Relaxed structures: amorphous Al67Zr33 oxide

A learned potential made each cell by melting and quenching, and DFT then relaxed it at 0 K.

A cell of the glass, with its volume free (24 Al, 60 O and 12 Zr atoms), relaxed in r2SCAN+rVV10:
96
Lattice="10.2646 0 0 0 10.2646 0 0 0 10.2646" pbc="T T T"
O 2.442 4.187 0.144
Zr 0.758 2.744 0.288
O 5.975 8.401 0.319
O 3.147 1.65 0.413
O 9.66 4.139 0.44
Al 9.821 10.259 0.449
O 7.069 1.247 0.626
Al 3.768 3.229 0.781
O 8.273 9.425 0.895
O 9.034 6.784 1.023
Zr 1.865 8.412 1.029
O 9.842 1.357 1.63
Zr 8.203 5.062 1.746
O 0.155 9.033 1.686
Al 8.099 1.619 2.044
Al 5.876 8.322 2.049
Al 8.899 8.198 2.119
O 4.417 4.04 2.221
O 1.479 2.871 2.283
O 7.38 3.211 2.26
O 2.405 10.107 2.466
O 4.475 7.429 2.593
O 7.287 7.762 2.925
O 9.677 5.215 3.11
O 2.087 7.627 3.096
O 5.365 9.716 3.054
O 6.532 5.352 3.153
Al 5.939 3.664 3.256
O 1.874 5.156 3.267
Zr 3.713 5.699 3.349
Zr 1.289 1.252 3.498
O 7.745 0.889 3.64
Al 0.646 3.919 3.629
Zr 3.5 9.081 3.751
O 5.306 2.12 3.853
O 9.789 2.621 3.911
O 9.588 8.011 3.87
Al 6.105 0.587 4.188
Zr 0.62 6.577 4.259
Al 6.981 6.632 4.311
O 10.24 0.324 4.669
O 3.208 0.862 4.682
O 4.543 4.308 4.775
Al 3.859 2.596 4.864
O 2.038 2.953 4.915
Al 8.785 1.705 5.023
O 3.102 6.423 5.288
O 0.263 4.76 5.449
O 8.199 5.902 5.361
O 7.401 3.217 5.463
O 5.679 6.589 5.522
O 3.269 9.047 5.776
Zr 9.578 9.095 5.821
O 5.593 10.234 5.83
O 7.664 8.339 5.938
Al 8.808 4.305 6.05
O 0.83 7.663 6.064
O 8.099 0.544 6.212
Al 4.422 5.446 6.212
Al 3.898 0.406 6.392
O 4.584 2.239 6.497
Al 2.555 7.655 6.462
O 9.595 2.617 6.644
Al 6.19 3.071 6.788
Zr 1.332 3.599 6.866
Al 6.793 9.538 6.989
Zr 7.306 6.625 7.133
O 3.094 4.675 7.236
O 0.04 10.207 7.337
O 5.754 4.798 7.465
O 8.445 4.968 7.679
Al 8.726 1.231 7.832
O 2.958 0.318 7.937
O 5.915 8.132 7.911
O 3.271 7.346 7.998
O 7.117 2.367 8.12
O 0.744 5.049 8.25
O 8.784 7.456 8.259
Al 1.204 0.606 8.4
O 1.46 2.384 8.479
O 7.67 10.075 8.47
Zr 2.525 5.682 9.044
Al 4.743 7.849 9.247
O 5.331 0.465 9.295
Al 5.801 4.904 9.34
Zr 9.431 5.953 9.324
O 9.658 1.339 9.408
Al 3.617 0.327 9.642
Al 6.206 1.968 9.564
O 4.577 6.097 9.72
O 5.2 3.359 9.932
O 7.325 5.336 10.042
O 1.229 10.035 9.976
O 1.258 6.88 10.113
Al 6.922 9.819 10.05
O 3.544 8.885 10.17

A cell of the glass, with its volume free (26 Al, 63 O and 12 Zr atoms), relaxed in r2SCAN+rVV10:
101
Lattice="10.3829 0 0 0 10.3829 0 0 0 10.3829" pbc="T T T"
Al 0.485 6.169 0.171
Zr 5.586 6.647 0.204
O 0.737 7.93 0.375
O 7.233 8.054 0.653
Zr 8.824 1.577 0.759
Zr 5.559 1.782 0.76
O 3.892 5.634 0.81
O 2.506 3.579 0.909
O 9.708 4.91 0.938
O 6.907 5.176 0.916
O 9.529 10.002 1.136
Al 2.241 1.837 1.163
O 3.088 8.83 1.216
O 0.309 2.176 1.273
O 7.095 0.727 1.452
O 3.907 1.144 1.71
Al 2.71 5.003 1.915
O 1.294 6.064 1.899
Al 1.629 7.949 1.882
O 5.548 3.309 2.135
O 5.375 7.471 2.112
O 9.274 7.467 2.127
Al 6.877 4.435 2.554
Zr 7.335 8.01 2.683
Al 4.046 8.397 2.658
Zr 9.638 5.558 2.812
Al 9.813 9.84 2.866
O 1.991 1.734 2.975
Al 0.386 2.352 3.009
O 8.408 3.628 3.008
O 7.582 6.041 3.234
O 0.91 9.013 3.181
O 2.756 7.466 3.401
O 3.18 4.538 3.524
O 9.628 1.128 3.63
Al 4.63 3.58 3.606
Al 3.366 0.833 3.664
O 4.404 9.722 3.724
O 8.41 9.379 3.81
O 0.285 3.878 3.925
O 5.936 4.53 4.256
O 4.501 2.037 4.366
O 0.453 6.55 4.609
O 6.251 7.685 4.571
Al 1.56 8.073 4.598
Al 8.971 3.41 4.797
Al 8.208 0.418 4.915
Al 6.747 5.962 4.921
O 2.2 0.497 5.109
O 6.467 -0.001 5.24
Zr 2.012 4.9 5.268
O 8.529 5.11 5.318
Al 5.287 9.027 5.271
O 7.722 2.216 5.367
O 3.582 8.553 5.841
O 2.335 3.125 5.927
Al 1.258 1.768 5.987
Zr 5.756 1.787 5.972
Al 9.74 6.181 6.02
O 10.047 2.599 6.133
O 0.992 8.759 6.127
O 9.106 0.139 6.414
O 3.138 6.023 6.353
O 6.207 6.097 6.611
Al 2.572 9.868 6.606
O 8.812 7.524 6.7
O 4.237 0.619 6.832
O 0.56 5.25 6.837
Al 9.82 9.033 6.969
O 4.913 3.27 7.118
O 5.73 8.6 7.149
O 1.602 0.895 7.521
Zr 3.936 7.4 7.609
Al 7.176 7.459 7.597
Zr 8.626 2.19 7.687
Al 5.814 4.74 7.738
O 6.809 1.126 7.786
O 7.388 3.879 7.89
Zr 3.667 1.998 8.265
Al 0.907 4.427 8.339
O 2.792 9.033 8.269
Al 6.182 9.944 8.373
O 2.305 3.388 8.572
O 10.332 9.209 8.629
O 4.478 5.501 8.717
O 7.634 8.916 8.658
O 9.768 3.702 8.766
O 6.906 6.234 8.92
Al 0.773 0.327 9.009
O 9.581 1.172 9.237
O 4.883 0.281 9.506
O 1.706 5.533 9.482
O 9.435 6.511 9.471
O 4.649 8.085 9.524
Zr 8.21 4.78 9.714
O 4.555 3.018 9.763
Al 3.296 4.488 9.805
Al 3.486 9.475 9.936
O 2.183 0.652 10.087
Zr 9.098 8.412 10.209
O 7.528 2.798 10.29

A cell of the glass, with its volume free (26 Al, 65 O and 13 Zr atoms), relaxed in r2SCAN+rVV10:
104
Lattice="10.5288 0 0 0 10.5288 0 0 0 10.5288" pbc="T T T"
Al 9.487 8.68 -0.001
O 1.886 6.23 0.208
O 10.519 3.486 0.312
O 0.866 8.392 0.256
O 6.242 1.59 0.426
Al 9.878 1.694 0.44
Zr 1.463 10.374 0.426
O 9.838 10.365 0.369
O 9.209 5.45 0.71
O 4.463 5.625 0.695
O 6.667 6.693 0.79
Zr 4.783 0.131 0.959
O 5.201 8.613 1.136
Al 2.347 2.712 1.409
O 0.938 1.53 1.622
Al 0.135 4.679 1.637
Al 8.219 6.538 1.615
Al 1.476 7.319 1.578
O 9.018 8.114 1.682
O 3.012 10.026 1.816
O 8.701 1.824 1.86
Al 6.988 1.714 2.029
O 3.855 1.993 2.014
Zr 5.028 6.835 2.211
O 1.916 4.198 2.282
O 6.27 0.189 2.547
O 0.351 6.271 2.462
O 3.056 7.33 2.457
O 1.019 8.835 2.616
O 9.81 3.887 2.974
Al 9.84 8.882 3.084
O 7.731 5.874 3.153
Al 2.779 8.967 3.226
O 6.258 2.702 3.386
Zr 9.999 1.73 3.516
Al 4.482 2.24 3.614
Al 2.847 4.783 3.674
O 4.551 5.418 3.732
O 9.383 10.41 3.705
Al 8.357 4.339 3.911
O 7.191 8.37 4.041
O 4.53 9.14 3.98
Al 6.239 9.862 4.097
Al 0.196 6.182 4.186
O 1.204 1.492 4.371
O 3.272 3.255 4.472
O 10.132 7.842 4.602
O 1.774 5.718 4.711
O 4.853 0.978 4.817
O 8.686 2.717 4.871
O 2.252 9.206 4.935
O 9.417 5.397 5.04
O 7.054 4.56 5.188
Zr 7.782 6.901 5.26
Al 5.225 5.109 5.415
Al 3.812 10.068 5.417
O 7.221 0.24 5.493
Zr 6.678 2.298 5.597
Al 0.782 8.675 5.764
O 5.895 6.711 5.893
Zr 1.941 2.307 5.976
O 5.146 3.546 6.297
O 3.708 5.765 6.4
O 0.828 4.187 6.548
O 10.308 9.904 6.495
Al 8.507 10.03 6.498
O 2.923 0.585 6.621
Al 1.928 5.63 6.587
Zr 9.085 4.173 6.79
O 1.266 7.323 6.822
O 7.994 8.385 6.776
O 4.635 9.199 6.762
O 0.335 1.93 7.223
O 7.664 2.695 7.319
O 8.26 5.976 7.285
Zr 4.636 7.277 7.402
O 2.817 2.969 7.761
Al 4.514 3.282 7.926
O 8.658 0.245 8.124
Al 0.053 0.373 8.074
O 5.231 1.669 8.174
Al 8.299 7.47 8.274
Zr 3.666 10.303 8.369
O 2.032 5.481 8.469
O 9.801 4.356 8.618
O 1.449 9.778 8.668
Zr 1.056 3.311 8.814
O 3.413 8.162 8.829
O 4.585 4.756 8.928
O 5.997 7.035 8.915
Zr 7.093 1.365 9.031
Zr 1.418 7.453 8.979
O 9.92 7.659 8.982
O 5.572 9.937 9.536
O 0.601 1.396 9.575
O 7.125 4.36 9.821
O 7.877 8.508 9.755
O 8.601 2.298 9.877
Al 3.123 5.106 10.049
Al 5.881 5.492 10.003
O 3.244 0.634 10.14
Al 8.816 4.107 10.097
Al 6.206 8.326 10.204
O 2.565 3.449 10.343

A cell of the glass, with its volume free (26 Al, 65 O and 13 Zr atoms), relaxed in r2SCAN+rVV10:
104
Lattice="10.5086 0 0 0 10.5086 0 0 0 10.5086" pbc="T T T"
Al 8.116 0.148 0.247
O 6.914 9.313 0.161
O 9.58 9.693 0.244
Al 2.537 8.029 0.523
Al 6.278 5.324 0.603
O 4.507 5.303 0.692
O 6.457 3.534 0.798
O 9.967 2.749 0.993
Al 4.68 3.114 0.972
O 8.495 5.07 1.041
O 2.153 6.296 0.97
Zr 0.853 10.351 1.16
O 4.8 1.323 1.293
Al 0.42 6.619 1.336
O 2.986 3.558 1.381
O 2.929 9.642 1.369
Al 1.239 3.216 1.596
O 7.646 1.006 1.734
Al 6.763 8.369 1.682
O 6.588 6.64 1.755
Zr 8.26 3.132 1.899
O 0.91 8.256 1.89
O 5.378 9.366 2.132
O 1.291 1.538 2.289
Al 8.216 6.225 2.54
Zr 3.386 5.273 2.6
O 9.993 6.186 2.753
O 8.153 8.219 2.778
Zr 5.849 0.835 2.937
O 4.871 3.758 2.853
O 1.387 4.486 2.89
O 3.65 7.462 3.034
Al 3.687 9.232 2.978
O 10.233 10.222 3.026
O 7.601 4.734 3.323
O 9.509 2.533 3.581
Al 0.746 8.37 3.693
Al 0.316 1.285 3.814
O 6.857 2.342 3.923
Al 8.757 9.556 3.89
Al 6.158 4.013 3.972
O 4.317 0.093 4.05
Al 0.433 5.318 4.156
O 2.183 9.305 4.164
O 7.113 10.187 4.312
O 1.412 6.836 4.366
O 3.839 5.528 4.553
Al 8.367 2.032 4.832
Al 3.141 7.18 4.821
O 9.874 8.516 4.846
O 1.596 1.469 5.059
O 9.405 0.619 5.218
O 9.487 5.662 5.186
O 0.834 4.058 5.472
O 5.766 4.381 5.598
O 4.271 8.417 5.672
Zr 2.932 10.484 5.755
Zr 6.027 9.623 6.046
O 8.169 3.211 6.081
Al 4.211 5.028 6.225
O 7.355 8.041 6.153
Zr 9.289 7.279 6.328
Al 1.756 2.774 6.411
O 2.797 6.349 6.547
O 4.735 0.624 6.569
O 3.447 3.484 6.724
Zr 9.77 4.29 6.84
Al 6.889 4.155 6.871
Al 9.44 0.486 7.04
O 7.624 0.387 7.14
O 7.896 5.592 7.131
O 2.458 9.204 7.344
O 2.256 1.295 7.416
O 10.089 2.101 7.397
O 5.147 6.106 7.45
O 0.147 6.24 7.459
Al 1.709 5.52 7.697
O 6.234 2.951 7.927
O 1.161 3.835 7.885
Zr 3.729 7.69 7.972
O 5.539 8.767 7.999
O 10.436 9.857 7.974
Zr 6.82 7.191 8.067
Zr 4.188 1.971 8.23
Al 7.14 1.529 8.429
O 8.75 7.872 8.378
Al 1.707 10.362 8.618
O 9.201 4.255 8.917
O 2.753 5.991 8.995
O 3.381 0.285 9.302
O 5.77 0.896 9.283
Zr 10.484 2.699 9.429
Al 10.075 8.569 9.4
O 8.474 1.429 9.564
O 3.961 3.297 9.695
O 7.082 6.029 9.699
O 0.991 0.975 9.944
Al 8.836 5.642 9.913
O 1.367 8.846 9.859
O 4.02 8.142 10.038
Al 2.911 4.749 10.306
O 1.191 4.043 10.428
O 10.023 6.896 10.352
Zr 4.804 10.095 10.491
